Relaxed structures from a DFT study of the aqueous cleavage of the Si-N bond of Si(NH2)(OH)2-NHSiH3 (a cluster model of silicon nitride) by HF; 3 further explicit waters

They can include metastable forms and fragments. Learned potentials proposed many of the starting structures.

The reactants' complex (1 F, 15 H, 2 N, 5 O and 2 Si atoms, singlet), relaxed in B3LYP-D4 in a continuum of water:
25
pbc="F F F"
N 1.25 -1.129 0.566
Si 0.194 0.318 1.037
O -1.27 -0.317 1.228
O 0.44 1.368 -0.167
N 0.781 0.979 2.477
Si 1.958 2.238 2.727
F -2.332 -1.587 -0.63
O -0.056 -2.113 -1.743
O -0.132 0.553 -2.603
O -2.854 0.432 -2.208
H 1.275 -1.851 1.298
H 0.891 -1.593 -0.304
H -1.728 -0.848 0.482
H 0.249 1.099 -1.12
H 0.361 0.606 3.331
H 1.361 3.598 2.671
H 2.562 2.044 4.066
H 2.999 2.146 1.676
H 0.041 -0.409 -2.508
H -0.983 -2.041 -1.377
H 0.027 -2.998 -2.126
H -1.12 0.601 -2.586
H 2.226 -0.86 0.387
H -3.399 0.131 -2.95
H -2.739 -0.367 -1.624

The products' complex (1 F, 15 H, 2 N, 5 O and 2 Si atoms, singlet), relaxed in B3LYP-D4 in a continuum of water:
25
pbc="F F F"
N -0.716 1.8 2.691
Si 0.155 0.741 1.288
O -1.355 0.271 0.801
O 0.918 -0.077 2.535
N -1.674 -1.786 -1.066
Si -0.629 -3.117 -0.637
F 0.96 -0.23 0.091
O 0.797 2.164 0.732
O 2.232 2.319 -1.64
O 0.977 0.049 -2.611
H -0.042 2.307 3.271
H -1.352 2.499 2.296
H -2.676 -1.949 -0.94
H -1.534 -1.408 -2.006
H -1.273 1.217 3.322
H -1.152 -4.439 -1.081
H -0.489 -3.163 0.839
H 0.688 -2.89 -1.27
H 0.866 -0.158 -1.659
H -1.405 -0.43 0.096
H 1.33 2.147 -0.097
H 1.507 -0.785 2.237
H 1.986 3.136 -2.099
H 1.802 1.595 -2.152
H 0.077 0.189 -2.942

An intermediate (1 F, 15 H, 2 N, 5 O and 2 Si atoms, singlet), relaxed in B3LYP-D4 in a continuum of water:
25
pbc="F F F"
N -0.873 -0.899 -0.273
Si 0.441 0.05 0.818
O -0.524 1.419 0.622
O 1.553 -0.29 -0.395
N 0.184 -1.034 2.137
Si 0.958 -0.985 3.683
F 1.607 0.93 1.729
O 1.213 -0.987 -3.085
O -1.391 2.532 -1.738
O -1.346 0.17 -3.077
H -0.613 -1.881 -0.41
H -1 -0.504 -1.219
H -0.21 2.183 1.128
H 2.445 0.044 -0.218
H -0.489 -1.791 2.025
H 0.405 -2.116 4.476
H 2.432 -1.158 3.61
H 0.692 0.27 4.433
H -1.055 2.158 -0.888
H 1.395 -0.779 -2.143
H 0.314 -0.624 -3.219
H -0.703 3.15 -2.03
H -1.799 -0.9 0.165
H -2.222 -0.039 -3.434
H -1.413 1.082 -2.697

An intermediate (1 F, 15 H, 2 N, 5 O and 2 Si atoms, singlet), relaxed in B3LYP-D4 in a continuum of water:
25
pbc="F F F"
N 1.482 2.063 -2.027
Si 0.827 0.596 -0.936
O 0.667 1.642 0.313
O -0.345 0.332 -2.05
N 0.379 -0.986 0.115
Si 1.532 -1.516 1.395
F 2.304 -0.097 -1.18
O -2.594 -0.955 -1.386
O -2.143 -0.69 1.143
O -0.799 1.047 2.462
H 0.773 2.795 -2.133
H 1.74 1.763 -2.973
H 0.15 1.414 1.136
H -1.148 -0.22 -1.829
H -0.601 -0.888 0.539
H 2.19 -0.324 1.961
H 2.515 -2.423 0.769
H 0.757 -2.227 2.434
H -2.403 -1.456 1.675
H -2.597 -1.901 -1.595
H -2.498 -0.901 -0.368
H 0.276 -1.761 -0.552
H 2.31 2.51 -1.622
H -1.345 1.811 2.697
H -1.431 0.374 2.011

An intermediate (1 F, 15 H, 2 N, 5 O and 2 Si atoms, singlet), relaxed in B3LYP-D4 in a continuum of water:
25
pbc="F F F"
N 1.484 1.509 -1.763
Si 0.938 0.045 -0.584
O 0.03 0.937 0.366
O 0.367 -0.772 -1.908
N 0.689 -1.597 0.602
Si 0.66 -1.195 2.353
F 2.547 -0.172 -0.288
O -0.053 3.556 0.499
O -2.498 0.201 0.385
O -1.893 -2.082 -0.982
H 0.668 1.953 -2.196
H 2.099 1.211 -2.527
H -1.538 0.508 0.429
H -0.399 -1.365 -1.732
H -0.191 -2.06 0.339
H 0.961 -2.441 3.1
H -0.691 -0.725 2.707
H 1.705 -0.194 2.635
H -2.581 -2.386 -1.592
H -0.022 2.552 0.421
H -0.668 3.839 -0.193
H 1.422 -2.283 0.387
H 1.98 2.245 -1.252
H -2.27 -1.294 -0.511
H -2.744 0.009 1.302
